Relaxed structures: ScSbO4

A uniaxial stress strained ScSbO4 along [010]. Positive strain is tensile. Indices refer to the conventional cell of the ordered crystal (Cmmm). The atoms and the rest of the lattice relaxed, so that the only stress is the imposed one.

ScSbO4 (Cmmm), -1.6% uniaxial strain along [010], relaxed in r2SCAN (VASP):
{"group": "Cmmm", "cell": {"a": 6.605, "b": 6.777, "c": 3.153}, "sites": [["O", "4h", 0.2056, 0, 0.5], ["O", "4i", 0, 0.3124, 0], ["Sb", "2c", 0, 0.5, 0.5], ["Sc", "2a", 0, 0, 0]]}

ScSbO4 (Cmmm), -1.6% uniaxial strain along [010], relaxed in PBEsol (VASP):
{"group": "Cmmm", "cell": {"a": 6.6, "b": 6.776, "c": 3.155}, "sites": [["O", "4h", 0.2034, 0, 0.5], ["O", "4i", 0, 0.3111, 0], ["Sb", "2c", 0, 0.5, 0.5], ["Sc", "2a", 0, 0, 0]]}

ScSbO4 (Cmmm), -0.8% uniaxial strain along [010], relaxed in r2SCAN (VASP):
{"group": "Cmmm", "cell": {"a": 6.609, "b": 6.832, "c": 3.145}, "sites": [["O", "4h", 0.2055, 0, 0.5], ["O", "4i", 0, 0.3128, 0], ["Sb", "2c", 0, 0.5, 0.5], ["Sc", "2a", 0, 0, 0]]}

ScSbO4 (Cmmm), -0.8% uniaxial strain along [010], relaxed in PBEsol (VASP):
{"group": "Cmmm", "cell": {"a": 6.604, "b": 6.831, "c": 3.147}, "sites": [["O", "4h", 0.2034, 0, 0.5], ["O", "4i", 0, 0.3114, 0], ["Sb", "2c", 0, 0.5, 0.5], ["Sc", "2a", 0, 0, 0]]}

ScSbO4 (Cmmm), +0.8% uniaxial strain along [010], relaxed in r2SCAN (VASP):
{"group": "Cmmm", "cell": {"a": 6.614, "b": 6.942, "c": 3.132}, "sites": [["O", "4h", 0.2052, 0, 0.5], ["O", "4i", 0, 0.3137, 0], ["Sb", "2c", 0, 0.5, 0.5], ["Sc", "2a", 0, 0, 0]]}

ScSbO4 (Cmmm), +0.8% uniaxial strain along [010], relaxed in PBEsol (VASP):
{"group": "Cmmm", "cell": {"a": 6.61, "b": 6.941, "c": 3.133}, "sites": [["O", "4h", 0.2032, 0, 0.5], ["O", "4i", 0, 0.3122, 0], ["Sb", "2c", 0, 0.5, 0.5], ["Sc", "2a", 0, 0, 0]]}

ScSbO4 (Cmmm), +1.6% uniaxial strain along [010], relaxed in r2SCAN (VASP):
{"group": "Cmmm", "cell": {"a": 6.617, "b": 6.997, "c": 3.126}, "sites": [["O", "4h", 0.2051, 0, 0.5], ["O", "4i", 0, 0.3142, 0], ["Sb", "2c", 0, 0.5, 0.5], ["Sc", "2a", 0, 0, 0]]}

ScSbO4 (Cmmm), +1.6% uniaxial strain along [010], relaxed in PBEsol (VASP):
{"group": "Cmmm", "cell": {"a": 6.613, "b": 6.996, "c": 3.126}, "sites": [["O", "4h", 0.2031, 0, 0.5], ["O", "4i", 0, 0.3128, 0], ["Sb", "2c", 0, 0.5, 0.5], ["Sc", "2a", 0, 0, 0]]}

ScSbO4 (Cmmm), +1.6% uniaxial strain along [010], other dimensions held, relaxed in r2SCAN (VASP):
{"group": "Cmmm", "cell": {"a": 6.611, "b": 6.997, "c": 3.138}, "sites": [["O", "4h", 0.2049, 0, 0.5], ["O", "4i", 0, 0.3144, 0], ["Sb", "2c", 0, 0.5, 0.5], ["Sc", "2a", 0, 0, 0]]}

ScSbO4 (Cmmm), +1.6% uniaxial strain along [010], other dimensions held, relaxed in PBEsol (VASP):
{"group": "Cmmm", "cell": {"a": 6.607, "b": 6.996, "c": 3.14}, "sites": [["O", "4h", 0.2028, 0, 0.5], ["O", "4i", 0, 0.313, 0], ["Sb", "2c", 0, 0.5, 0.5], ["Sc", "2a", 0, 0, 0]]}
